Relaxed structures: Ia-3 Lu2O3(100) on F-43m BP(100)

1 cell of Lu2O3(100) on 10 of BP(100), with [010] along [02-1]; the film is strained by −1.1% and −1.1% in the plane and +1.2% along its normal. The learned potential PET-MAD placed the film on the substrate, for up to three pairs of terminations. DFT then relaxed up to 6 Å on each side of the interface, with the rest of the substrate held and the rest of the film rigid, and the same atoms of each slab alone.

The strained slab of Ia-3 Lu2O3(100) alone (64 Lu and 96 O atoms), relaxed in r2SCAN+rVV10:
160
Lattice="-3.201 9.6031 0 -9.6031 -3.201 0 0 0 36" pbc="T T F"
O -3.21 6.959 6.609
Lu -11.374 2.949 7.81
Lu -6.534 4.75 7.861
Lu -4.311 7.95 8.065
Lu -7.68 1.325 8.152
O -9.328 2.715 8.485
O -0.311 0.139 8.829
O -6.003 0.39 8.792
O -5.224 5.886 8.767
O -2.227 4.56 8.923
O -7.978 5.588 8.892
O -3.338 2.007 9.047
O -6.684 3.063 8.982
O -6.002 8.503 9.248
O -8.581 0.018 9.349
O -2.794 7.149 9.349
Lu -2.076 0.76 10.019
Lu -5.026 1.909 10.079
Lu -8.537 3.896 10.233
Lu -6.741 6.863 10.249
Lu -6.838 -0.791 10.319
Lu -10.262 0.922 10.254
Lu -3.708 5.334 10.265
Lu -11.956 5.764 10.374
O -10.273 4.652 11.227
O -1.11 2.377 11.3
O -4.715 3.709 11.273
O -8.312 7.876 11.273
O -8.979 2.206 11.523
O -7.822 -2.286 11.582
O -6.41 0.741 11.601
O -5.071 6.488 11.584
O -3.927 9.211 11.643
O -3.623 1.117 11.661
O -2.164 4.91 11.728
O -7.575 5.192 11.666
Lu -2.922 2.991 12.471
Lu -9.288 6.261 12.47
Lu -9.631 -1.847 12.827
Lu -4.789 -0.228 12.824
Lu -10.592 3.15 12.821
Lu -5.791 4.751 12.818
Lu -7.7 1.462 13.157
Lu -4.513 7.846 13.174
O -3.037 -0.69 13.953
O -8.455 -0.442 13.953
O -6.952 3.338 13.953
O -2.767 6.787 13.952
O -1.621 2.326 14.062
O -4.182 3.77 14.062
O -9.887 4.903 14.061
O -8.719 7.595 14.06
O -5.948 0.751 14.383
O -9.46 2.144 14.383
O -5.488 6.244 14.384
O -3.515 9.456 14.384
Lu -6.903 -0.953 15.408
Lu -9.995 0.327 15.409
Lu -2.102 0.647 15.408
Lu -5.412 2.568 15.409
Lu -8.504 3.848 15.409
Lu -11.595 5.129 15.408
Lu -3.702 5.449 15.408
Lu -7.013 7.37 15.408
O -3.889 1.442 16.433
O -1.916 4.654 16.433
O -7.547 5.552 16.434
O -11.06 6.946 16.434
O -8.288 0.102 16.756
O -7.119 2.793 16.756
O -3.222 7.128 16.755
O -5.782 8.573 16.755
O -5.352 -1.464 16.864
O -1.166 1.985 16.864
O -4.637 4.111 16.865
O -10.056 4.361 16.865
Lu -2.901 3.048 17.659
Lu -9.304 6.249 17.661
Lu -8.988 -1.646 18.001
Lu -4.186 -0.046 17.999
Lu -11.221 2.941 17.999
Lu -6.419 4.542 18.001
Lu -7.704 1.448 18.342
Lu -4.503 7.85 18.339
O -0.55 0.137 19.136
O -5.968 0.385 19.135
O -9.439 2.511 19.136
O -5.254 5.96 19.136
O -3.485 1.702 19.244
O -2.317 4.394 19.244
O -8.024 5.527 19.245
O -10.585 6.972 19.245
O -8.689 -0.158 19.567
O -6.716 3.054 19.567
O -2.747 7.153 19.566
O -6.258 8.547 19.566
Lu -6.903 -0.953 20.592
Lu -2.102 0.647 20.592
Lu -10.213 0.968 20.591
Lu -5.193 1.928 20.591
Lu -8.504 3.848 20.592
Lu -3.702 5.449 20.592
Lu -11.814 5.769 20.593
Lu -6.794 6.729 20.592
O -1.145 2.351 21.618
O -4.658 3.745 21.617
O -10.291 4.643 21.616
O -8.318 7.855 21.616
O -6.423 0.726 21.938
O -8.983 2.171 21.938
O -5.087 6.504 21.94
O -3.918 9.195 21.94
O -7.838 -2.291 22.048
O -3.654 1.16 22.048
O -2.151 4.938 22.047
O -7.568 5.186 22.048
Lu -2.9 3.035 22.878
Lu -9.295 6.258 22.859
Lu -9.613 -1.845 23.216
Lu -4.807 -0.254 23.214
Lu -10.587 3.145 23.195
Lu -5.82 4.717 23.205
Lu -4.526 7.843 23.544
Lu -7.685 1.505 23.556
O -8.424 -0.425 24.321
O -3.028 -0.682 24.362
O -6.998 3.387 24.375
O -4.193 3.752 24.439
O -9.9 4.9 24.394
O -2.79 6.78 24.432
O -1.622 2.307 24.51
O -8.725 7.605 24.456
O -9.517 2.104 24.72
O -5.87 0.802 24.762
O -5.502 6.221 24.75
O -3.534 9.449 24.808
Lu -11.475 5.123 25.688
Lu -3.761 5.3 25.735
Lu -6.883 -0.821 25.814
Lu -9.95 0.371 25.845
Lu -2.069 0.6 25.837
Lu -7.058 7.216 25.825
Lu -5.588 2.597 26.008
Lu -8.554 3.717 26.044
O -2.011 4.548 26.736
O -11.029 6.944 26.713
O -7.793 5.56 26.819
O -7.296 2.451 27.016
O -8.346 -0.035 27.175
O -3.943 1.435 27.173
O -10.317 4.323 27.234
O -5.801 8.502 27.182
O -5.37 -1.415 27.302
O -4.62 4.144 27.273
O -1.246 1.856 27.511
Lu -2.923 3.2 27.94
Lu -9.508 6.128 28.019
Lu -8.822 -1.645 28.282
Lu -4.061 -0.292 28.272
O -7.376 -2.456 29.487
